Relaxed structures: Pm-3m LuPd(110) on P-4m2 Si3Ge(112) [diamond structure (110)]

8 cells of LuPd(110) on 3 of Si3Ge(112), with [1-10] along [20-1]; the film is strained by −1.1% and −1.3% in the plane and +1.5% along its normal. The learned potential PET-MAD placed the film on the substrate, for up to three pairs of terminations. DFT then relaxed up to 6 Å on each side of the interface, with the rest of the substrate held and the rest of the film rigid, and the same atoms of each slab alone.

The interface (36 Ge, 12 H, 40 Lu, 40 Pd and 108 Si atoms), relaxed in r2SCAN+rVV10:
236
Lattice="5.4703 7.7543 0 -10.9406 7.7543 0 0 0 48" pbc="T T F"
H -1.89 1.839 6.816
H -4.942 3.796 6.802
H 0.528 3.796 6.802
H -7.316 5.804 6.786
H -1.846 5.804 6.786
H 3.625 5.804 6.786
H -10.456 7.722 6.829
H -4.986 7.722 6.829
H 0.485 7.722 6.829
H -7.36 9.593 6.816
H -1.89 9.593 6.816
H -4.942 11.55 6.802
Si -4.063 3.798 8.009
Si 1.407 3.798 8.009
Ge -2.754 5.775 8.026
Ge 2.717 5.775 8.026
Si -9.588 7.719 8.045
Si -4.117 7.719 8.045
Si 1.353 7.719 8.045
Si -8.218 9.62 8.043
Si -2.747 9.62 8.043
Si 2.723 9.62 8.043
Si -4.063 11.552 8.009
Ge -2.754 13.53 8.026
Si -1.355 1.853 9.93
Ge 0.006 3.818 9.938
Si -6.826 9.607 9.93
Si -1.355 9.607 9.93
Ge -5.465 11.573 9.938
Ge 0.006 11.573 9.938
Si -6.844 5.774 9.965
Si -1.374 5.774 9.965
Si -5.474 7.686 9.957
Si -0.004 7.686 9.957
Si -6.844 13.529 9.965
Si -5.474 15.441 9.957
Si -4.105 3.836 11.904
Si 1.366 3.836 11.904
Si -2.733 5.747 11.886
Si 2.737 5.747 11.886
Si -9.567 7.663 11.862
Si -4.097 7.663 11.862
Si 1.374 7.663 11.862
Ge -8.206 9.629 11.881
Ge -2.736 9.629 11.881
Ge 2.735 9.629 11.881
Si -4.105 11.59 11.904
Si -2.733 13.502 11.886
Si -1.368 1.885 13.837
Si 0 3.805 13.818
Si -6.838 5.724 13.799
Si -1.368 5.724 13.799
Ge -5.47 7.682 13.818
Ge 0 7.682 13.818
Si -6.838 9.64 13.837
Si -1.368 9.64 13.837
Si -5.47 11.559 13.818
Si 0 11.559 13.818
Si -6.838 13.478 13.799
Ge -5.47 15.436 13.818
Si -4.103 3.794 15.737
Si 1.368 3.794 15.737
Si -4.103 11.549 15.737
Ge -2.735 5.752 15.756
Ge 2.735 5.752 15.756
Si -9.573 7.71 15.776
Si -4.103 7.71 15.776
Si 1.368 7.71 15.776
Si -8.205 9.629 15.756
Si -2.735 9.629 15.756
Si 2.735 9.629 15.756
Ge -2.735 13.507 15.756
Si -1.368 1.865 17.676
Ge 0 3.823 17.695
Si -6.838 5.781 17.714
Si -1.368 5.781 17.714
Si -5.47 7.7 17.695
Si 0 7.7 17.695
Si -6.838 9.619 17.676
Si -1.368 9.619 17.676
Ge -5.47 11.577 17.695
Ge 0 11.577 17.695
Si -6.838 13.535 17.714
Si -5.47 15.454 17.695
Si -2.735 5.77 19.634
Si 2.735 5.77 19.634
Si -9.573 7.69 19.614
Si -4.103 7.69 19.614
Si 1.368 7.69 19.614
Ge -8.205 9.648 19.634
Ge -2.735 9.648 19.634
Ge 2.735 9.648 19.634
Si -2.735 13.525 19.634
Si -4.103 3.851 19.653
Si 1.368 3.851 19.653
Si -4.103 11.605 19.653
Si -1.368 1.922 21.591
Si 0 3.841 21.572
Si -6.838 5.76 21.553
Si -1.368 5.76 21.553
Ge -5.47 7.718 21.572
Ge 0 7.718 21.572
Si -6.838 9.676 21.591
Si -1.368 9.676 21.591
Si -5.47 11.595 21.572
Si 0 11.595 21.572
Si -6.838 13.514 21.553
Ge -5.47 15.472 21.572
Si -4.103 3.831 23.491
Si 1.368 3.831 23.491
Ge -2.735 5.788 23.511
Ge 2.735 5.789 23.511
Si -9.573 7.746 23.53
Si -4.103 7.746 23.53
Si 1.368 7.746 23.53
Si -8.205 9.666 23.511
Si -2.735 9.666 23.511
Si 2.735 9.666 23.511
Si -4.103 11.585 23.491
Ge -2.735 13.543 23.511
Si -1.339 1.922 25.392
Si -6.806 5.834 25.42
Si -0.024 7.684 25.396
Si -1.355 9.62 25.443
Ge -5.491 11.565 25.398
Ge 0.03 3.87 25.498
Si -1.403 5.794 25.506
Si -5.474 7.762 25.461
Si -6.889 9.652 25.476
Ge -0.007 11.61 25.456
Si -6.825 13.533 25.488
Si -5.477 15.493 25.457
Si 1.455 7.64 27.193
Ge 2.655 9.687 27.239
Si -4.006 11.576 27.23
Si -2.787 13.572 27.237
Si -4.121 3.93 27.429
Si -4.187 7.706 27.439
Si -9.568 7.77 27.375
Ge -2.686 9.591 27.447
Si 2.796 5.721 27.459
Si -2.742 5.846 27.474
Ge -8.177 9.728 27.533
Si 1.282 3.883 27.569
Ge 0.371 7.674 29.234
Si -5.073 11.651 29.246
Ge 0.004 0.059 29.34
Si -1.708 1.822 29.29
Si -5.519 3.914 29.33
Si -7.22 5.61 29.276
Si -0.258 3.85 29.445
Ge -5.576 7.636 29.443
Si -1.185 9.596 29.368
Si -6.672 13.459 29.36
Si -1.518 5.92 29.525
Si -6.819 9.822 29.583
Pd -3.293 12.429 31.083
Lu 1.966 5.681 31.199
Pd 2.279 8.619 31.23
Lu -3.518 9.567 31.193
Lu -3.194 3.688 31.252
Lu -8.666 7.519 31.269
Pd -3.121 6.565 31.456
Pd -8.543 10.415 31.521
Lu -0.333 1.89 31.622
Lu -5.837 5.751 31.612
Pd -0.602 10.64 31.621
Lu -0.652 7.813 31.68
Lu -6.109 11.702 31.703
Pd -6.108 14.501 31.664
Pd -0.601 4.809 31.773
Pd -6.109 8.696 31.818
Pd -1.943 2.932 33.848
Pd -4.581 4.697 33.825
Pd 0.847 6.693 33.784
Pd -10.047 8.569 33.835
Pd -4.617 10.567 33.818
Pd 3.446 4.939 33.875
Pd -7.407 6.8 33.856
Lu 3.502 7.743 33.868
Pd -2.025 8.813 33.855
Lu 0.829 9.659 33.921
Lu -1.971 11.612 33.856
Lu -4.643 13.534 33.941
Lu 0.839 3.833 33.958
Lu -1.963 5.793 33.969
Lu -4.631 7.7 33.965
Lu -7.433 9.666 33.988
Lu -0.565 1.905 36.334
Lu -3.301 3.844 36.334
Pd -0.565 4.813 36.334
Lu -6.036 5.782 36.334
Lu 2.17 5.782 36.334
Pd -3.301 6.751 36.334
Lu -8.771 7.721 36.334
Lu -0.565 7.721 36.334
Pd -6.036 8.69 36.334
Pd 2.17 8.69 36.334
Lu -3.301 9.659 36.334
Pd -8.771 10.629 36.334
Pd -0.565 10.629 36.334
Lu -6.036 11.598 36.334
Pd -3.301 12.567 36.334
Pd -6.036 14.506 36.334
Lu 0.797 3.835 38.713
Lu -1.938 5.774 38.713
Lu -4.673 7.712 38.713
Lu 3.532 7.712 38.713
Lu -7.408 9.651 38.713
Lu 0.797 9.651 38.713
Lu -1.938 11.589 38.713
Lu -4.673 13.528 38.713
Pd -1.939 2.867 38.867
Pd -4.674 4.806 38.867
Pd -7.409 6.744 38.867
Pd 0.796 6.744 38.867
Pd -10.145 8.683 38.867
Pd -1.939 8.683 38.867
Pd -4.674 10.621 38.867
Pd -7.409 12.56 38.867
Pd -0.579 4.798 40.961
Pd -3.314 6.736 40.961
Pd -6.049 8.675 40.961
Pd 2.156 8.675 40.961
Pd -8.784 10.613 40.961
Pd -0.579 10.613 40.961
Pd -3.314 12.552 40.961
Pd -6.049 14.49 40.961
Lu -0.578 1.895 41.246
Lu -3.313 3.833 41.246
Lu -6.048 5.772 41.246
Lu 2.158 5.772 41.246
Lu -8.783 7.711 41.246
Lu -0.578 7.711 41.246
Lu -3.313 9.649 41.246
Lu -6.048 11.588 41.246

The strained slab of Pm-3m LuPd(110) alone (40 Lu and 40 Pd atoms), relaxed in r2SCAN+rVV10:
80
Lattice="5.4703 7.7543 0 -10.9406 7.7543 0 0 0 23.04" pbc="T T F"
Lu -0.559 1.911 6.66
Lu -3.293 3.852 6.66
Lu -6.029 5.788 6.66
Lu 2.177 5.79 6.66
Lu -8.763 7.729 6.66
Lu -0.559 7.727 6.66
Lu -3.293 9.667 6.66
Lu -6.029 11.604 6.66
Pd -0.559 4.818 6.923
Pd -3.295 6.758 6.923
Pd -6.029 8.695 6.923
Pd 2.176 8.696 6.923
Pd -8.766 10.635 6.923
Pd -0.559 10.634 6.923
Pd -3.295 12.573 6.923
Pd -6.029 14.511 6.923
Pd -1.924 2.882 9.017
Pd -4.661 4.821 9.015
Pd -7.396 6.759 9.015
Pd 0.809 6.76 9.016
Pd -10.131 8.698 9.015
Pd -1.925 8.698 9.015
Pd -4.661 10.636 9.015
Pd -7.395 12.574 9.014
Lu 0.811 3.852 9.133
Lu -1.925 5.791 9.134
Lu -4.66 7.729 9.133
Lu 3.546 7.729 9.134
Lu -7.395 9.668 9.134
Lu 0.811 9.668 9.133
Lu -1.924 11.606 9.134
Lu -4.659 13.545 9.133
Lu -0.554 1.916 11.522
Lu -3.289 3.854 11.522
Pd -0.554 4.824 11.522
Lu -6.025 5.793 11.522
Lu 2.181 5.793 11.522
Pd -3.289 6.762 11.522
Lu -8.76 7.732 11.522
Lu -0.554 7.732 11.522
Pd -6.025 8.701 11.522
Pd 2.181 8.701 11.522
Lu -3.289 9.67 11.522
Pd -8.76 10.64 11.522
Pd -0.554 10.64 11.522
Lu -6.024 11.609 11.522
Pd -3.289 12.578 11.522
Pd -6.024 14.517 11.522
Lu 0.808 3.846 13.9
Lu -1.927 5.785 13.9
Lu -4.662 7.723 13.9
Lu 3.544 7.723 13.9
Lu -7.397 9.662 13.9
Lu 0.808 9.662 13.9
Lu -1.927 11.6 13.9
Lu -4.662 13.539 13.9
Pd -1.928 2.878 14.055
Pd -4.663 4.817 14.055
Pd -7.398 6.755 14.055
Pd 0.807 6.755 14.055
Pd -10.133 8.694 14.055
Pd -1.928 8.694 14.055
Pd -4.663 10.633 14.055
Pd -7.398 12.571 14.055
Pd -0.568 4.809 16.148
Pd -3.303 6.747 16.148
Pd -6.038 8.686 16.148
Pd 2.168 8.686 16.148
Pd -8.773 10.624 16.148
Pd -0.568 10.624 16.148
Pd -3.303 12.563 16.148
Pd -6.038 14.501 16.148
Lu -0.566 1.906 16.433
Lu -3.301 3.845 16.433
Lu -6.037 5.783 16.433
Lu 2.169 5.783 16.433
Lu -8.772 7.722 16.433
Lu -0.566 7.722 16.433
Lu -3.301 9.66 16.433
Lu -6.037 11.599 16.433
